Relaxed structures from a DFT study of Zn on Si's site next to Zn on Si's site in Si (Fd-3m)

They can include metastable forms, forms that only their symmetry keeps from distorting, and reference structures, such as a clean host or a free molecule. Many lattices were held, and may come from another functional. Learned potentials proposed many of the starting structures, and made any amorphous part.

A supercell with the defect (214 Si and 2 Zn atoms, charge -1, net moment 1 μB), relaxed in HSE06:
216
Lattice="16.3327 0 0 0 0 16.3327 0 -16.3327 0" pbc="T T T"
Si 0.68 -15.655 0.678
Si 11.576 -15.656 0.669
Si 6.135 -15.649 0.68
Si 3.405 -12.926 0.679
Si 8.851 -12.931 0.677
Si 14.292 -12.94 0.669
Si 0.681 -10.207 0.679
Si 6.124 -10.206 0.682
Si 11.569 -10.213 0.679
Si 3.399 -7.479 0.689
Si 8.844 -7.486 0.684
Si 14.287 -7.498 0.689
Si 0.678 -4.763 0.684
Si 6.117 -4.761 0.69
Si 11.563 -4.767 0.686
Si 3.401 -2.041 0.683
Si 8.845 -2.04 0.683
Si 14.291 -2.044 0.678
Si 4.769 -14.288 2.036
Si 10.216 -14.294 2.032
Si 15.654 -14.291 2.038
Si 2.046 -11.556 2.032
Si 7.489 -11.568 2.038
Si 12.934 -11.575 2.033
Si 4.764 -8.841 2.043
Si 10.208 -8.848 2.04
Si 15.652 -8.848 2.043
Si 7.482 -6.123 2.046
Si 12.927 -6.128 2.043
Si 10.198 -3.406 2.041
Si 15.652 -3.4 2.045
Si 2.042 -0.678 2.044
Si 7.488 -0.682 2.039
Si 12.932 -0.68 2.039
Si 2.04 -6.114 2.052
Si 4.756 -3.399 2.053
Si 14.295 -15.655 3.404
Si 3.408 -15.645 3.397
Si 8.847 -15.649 3.392
Si 0.683 -12.91 3.381
Si 6.126 -12.926 3.402
Si 11.571 -12.932 3.397
Si 3.402 -10.198 3.405
Si 8.846 -10.206 3.403
Si 14.288 -10.204 3.392
Si 0.677 -7.482 3.406
Si 6.118 -7.479 3.409
Si 11.564 -7.485 3.406
Si 8.837 -4.761 3.41
Si 14.288 -4.764 3.403
Si 3.388 -4.747 3.425
Si 0.678 -2.037 3.409
Si 6.127 -2.034 3.401
Si 11.558 -2.04 3.392
Si 2.047 -14.26 4.731
Si 15.655 -11.552 4.745
Si 12.916 -3.402 4.75
Si 7.492 -14.288 4.758
Si 12.933 -14.291 4.761
Si 4.766 -11.559 4.761
Si 10.211 -11.57 4.759
Si 2.042 -8.835 4.768
Si 7.484 -8.841 4.763
Si 12.929 -8.848 4.76
Si 4.756 -6.114 4.771
Si 10.202 -6.122 4.766
Si 15.65 -6.12 4.769
Si 2.03 -3.38 4.796
Si 7.475 -3.399 4.771
Si 4.771 -0.676 4.757
Si 10.198 -0.682 4.753
Si 15.658 -0.674 4.774
Si 11.555 -15.653 6.111
Si 0.7 -15.606 6.088
Si 6.131 -15.645 6.119
Si 3.408 -12.922 6.119
Si 8.849 -12.926 6.122
Si 14.293 -12.904 6.099
Si 0.681 -10.203 6.122
Si 6.122 -10.198 6.125
Si 11.565 -10.206 6.123
Si 3.391 -7.467 6.137
Si 8.838 -7.479 6.128
Si 14.286 -7.487 6.125
Si 11.566 -4.763 6.127
Si 6.102 -4.747 6.14
Si 3.391 -1.986 6.136
Si 8.844 -2.041 6.127
Si 14.269 -2.042 6.112
Si 0.645 -4.739 6.152
Si 15.66 -14.257 7.441
Si 4.796 -14.26 7.481
Si 10.208 -14.291 7.483
Si 2.046 -11.563 7.482
Si 7.495 -11.556 7.481
Si 12.93 -11.567 7.481
Si 10.198 -8.85 7.483
Si 4.759 -8.835 7.486
Si 15.652 -8.845 7.486
Si 12.905 -6.151 7.487
Si 2.027 -6.101 7.5
Si 7.475 -6.114 7.487
Si 4.731 -3.38 7.497
Si 10.209 -3.399 7.49
Si 15.553 -3.423 7.503
Si 7.484 -0.678 7.486
Si 12.917 -0.679 7.464
Si 2.058 -0.573 7.47
Si 14.309 -15.631 8.748
Zn 0.849 -2.155 8.679
Si 8.85 -15.655 8.847
Si 3.439 -15.606 8.827
Si 0.687 -12.927 8.841
Si 6.146 -12.91 8.844
Si 11.574 -12.935 8.845
Si 3.405 -10.203 8.846
Si 8.848 -10.207 8.847
Si 14.291 -10.209 8.847
Si 11.55 -7.503 8.85
Si 8.844 -4.763 8.849
Si 6.118 -2.037 8.849
Si 0.676 -7.483 8.852
Si 6.122 -7.482 8.851
Si 14.246 -4.798 8.854
Si 3.375 -4.739 8.882
Si 11.58 -2.047 8.853
Si 2.087 -14.257 10.2
Si 7.489 -14.291 10.206
Si 12.958 -14.316 10.173
Si 4.782 -11.552 10.205
Si 10.211 -11.573 10.204
Si 15.657 -11.572 10.203
Si 12.927 -8.852 10.208
Si 2.042 -8.845 10.208
Si 7.485 -8.848 10.208
Si 4.759 -6.12 10.21
Si 10.187 -6.144 10.21
Si 15.646 -6.128 10.214
Si 7.483 -3.4 10.208
Si 12.894 -3.448 10.228
Si 4.753 -0.674 10.202
Si 10.214 -0.685 10.205
Si 2.024 -3.423 10.307
Zn 15.49 -0.575 10.369
Si 6.123 -15.655 11.565
Si 11.602 -15.674 11.557
Si 0.779 -15.632 11.551
Si 14.306 -12.953 11.555
Si 3.428 -12.904 11.567
Si 8.858 -12.94 11.568
Si 0.681 -10.209 11.569
Si 6.135 -10.204 11.572
Si 11.573 -10.219 11.569
Si 3.402 -7.487 11.574
Si 8.838 -7.499 11.573
Si 14.287 -7.492 11.573
Si 0.673 -4.798 11.614
Si 6.125 -4.764 11.572
Si 11.537 -4.794 11.574
Si 14.275 -2.148 11.585
Si 3.416 -2.042 11.591
Si 8.849 -2.044 11.569
Si 4.766 -14.291 12.927
Si 10.231 -14.307 12.915
Si 15.687 -14.316 12.902
Si 2.047 -11.567 12.93
Si 7.495 -11.575 12.926
Si 12.942 -11.588 12.918
Si 10.21 -8.856 12.929
Si 15.652 -8.852 12.933
Si 4.768 -8.848 12.931
Si 7.484 -6.128 12.933
Si 12.924 -6.132 12.936
Si 4.778 -3.402 12.944
Si 10.202 -3.409 12.936
Si 2.063 -0.68 12.943
Si 7.489 -0.68 12.928
Si 12.942 -0.735 12.918
Si 2.04 -6.151 12.955
Si 15.632 -3.449 12.966
Si 3.417 -15.653 14.305
Si 8.858 -15.656 14.284
Si 14.303 -15.674 14.259
Si 0.683 -12.935 14.286
Si 6.13 -12.932 14.289
Si 11.577 -12.94 14.283
Si 3.404 -10.206 14.295
Si 8.849 -10.213 14.291
Si 14.291 -10.219 14.287
Si 0.678 -7.503 14.31
Si 6.121 -7.485 14.296
Si 11.566 -7.495 14.294
Si 3.4 -4.763 14.294
Si 8.841 -4.767 14.297
Si 14.286 -4.794 14.323
Si 0.674 -2.047 14.281
Si 6.135 -2.04 14.302
Si 11.562 -2.046 14.298
Si 7.495 -14.294 15.644
Si 12.945 -14.307 15.629
Si 4.769 -11.57 15.649
Si 10.214 -11.576 15.646
Si 15.656 -11.573 15.649
Si 15.655 -0.685 15.646
Si 2.045 -14.291 15.652
Si 2.045 -8.85 15.662
Si 12.931 -8.856 15.65
Si 7.487 -8.848 15.652
Si 4.761 -6.122 15.658
Si 10.207 -6.129 15.653
Si 15.65 -6.144 15.674
Si 2.038 -3.399 15.651
Si 7.486 -3.406 15.662
Si 12.924 -3.409 15.658
Si 4.774 -0.682 15.662
Si 10.206 -0.687 15.654
